Relaxed point defects in Pb2SbI (R-3m)

Each is one defect in a periodic cell, named by the atoms that it adds and removes. Nearby atoms may have rearranged, and its site needn't be the most stable one. Unless it was free, the lattice is the bulk crystal's, which may come from another functional.

One interstitial O atom (I23OPb46Sb23, charge -2), relaxed in r2SCAN+rVV10:
93
Lattice="0 2.6566 15.5255 13.8042 -2.6566 7.7628 11.5035 11.9548 0" pbc="T T T"
Sb 0.031 0.017 0.057
Pb 2.322 1.367 1.656
Pb 11.468 9.291 1.659
I 6.899 6.587 3.844
I 11.561 6.598 3.842
I 4.622 2.629 3.898
I 9.212 2.624 3.89
I 13.823 10.614 3.874
Pb 9.213 -0.056 6.092
Pb 4.651 -0.034 6.135
Pb 6.919 3.964 6.126
Pb 11.528 3.959 6.123
Pb 16.122 4.008 6.103
Pb 9.269 7.907 6.063
Pb 13.769 7.998 6.143
Pb 11.575 11.919 6.068
Pb 18.374 7.958 6.184
Sb 11.493 1.294 7.738
Sb 16.095 1.34 7.746
Sb 11.469 9.317 7.742
Sb 2.328 1.306 7.754
Sb 6.927 1.304 7.766
Sb 4.588 5.273 7.757
Sb 9.214 5.271 7.753
Sb 13.799 5.318 7.757
Sb 18.394 5.294 7.808
Sb 16.073 9.306 7.822
Sb 20.7 9.295 7.803
Pb 4.592 2.632 9.392
Pb 9.21 2.64 9.421
Pb 18.391 2.625 9.421
Pb 13.761 2.67 9.384
Pb 6.891 6.598 9.411
Pb 16.076 6.648 9.439
Pb 11.45 6.689 9.38
Pb 13.719 10.634 9.418
Pb 8.871 10.812 9.375
Pb 11.483 -1.325 9.451
Pb 20.676 6.65 9.456
Pb 18.381 10.625 9.456
I 9.202 -0.01 11.647
I 13.822 0.019 11.613
I 16.042 3.932 11.598
I 6.899 3.984 11.627
I 11.494 4.026 11.591
I 9.163 7.989 11.626
I 13.707 7.955 11.6
I 18.396 7.959 11.648
I 16.07 11.969 11.627
I 2.36 4.017 11.67
I 22.987 7.971 11.66
I 11.468 11.964 11.659
Pb 6.917 1.382 13.839
Pb 11.553 1.403 13.83
Pb 18.375 5.232 13.814
Pb 16.022 9.261 13.807
Pb 16.109 1.296 13.894
Pb 9.242 5.24 13.902
Pb 4.633 5.333 13.884
Pb 13.892 5.357 13.915
Pb 6.907 9.237 13.93
Pb 11.457 9.281 13.882
Pb 13.808 13.262 13.88
Pb 20.722 9.3 14.223
Sb 20.705 6.386 15.379
Sb 18.166 10.723 15.39
Sb 23.24 10.762 15.422
Sb 9.22 2.61 15.531
Sb 4.591 2.675 15.509
Sb 13.826 2.688 15.522
Sb 11.517 6.639 15.537
Sb 16.168 6.665 15.508
Sb 13.753 10.619 15.505
Sb 6.923 6.596 15.582
Sb 9.181 10.62 15.563
O 20.718 9.294 16.574
Pb 16.109 4.043 17.144
Pb 13.851 7.961 17.141
Pb 18.74 8.164 17.119
Pb 20.696 11.56 17.112
Pb 13.865 0.051 17.188
Pb 6.923 3.908 17.164
Pb 11.471 3.958 17.15
Pb 9.217 7.96 17.189
Pb 16.035 11.98 17.164
I 11.507 1.296 19.412
I 13.821 5.3 19.404
I 18.427 5.323 19.409
I 16.152 9.295 19.391
I 18.406 13.212 19.412
I 20.733 9.301 19.754
Pb 13.819 2.622 21.627
Pb 23.057 10.638 21.705
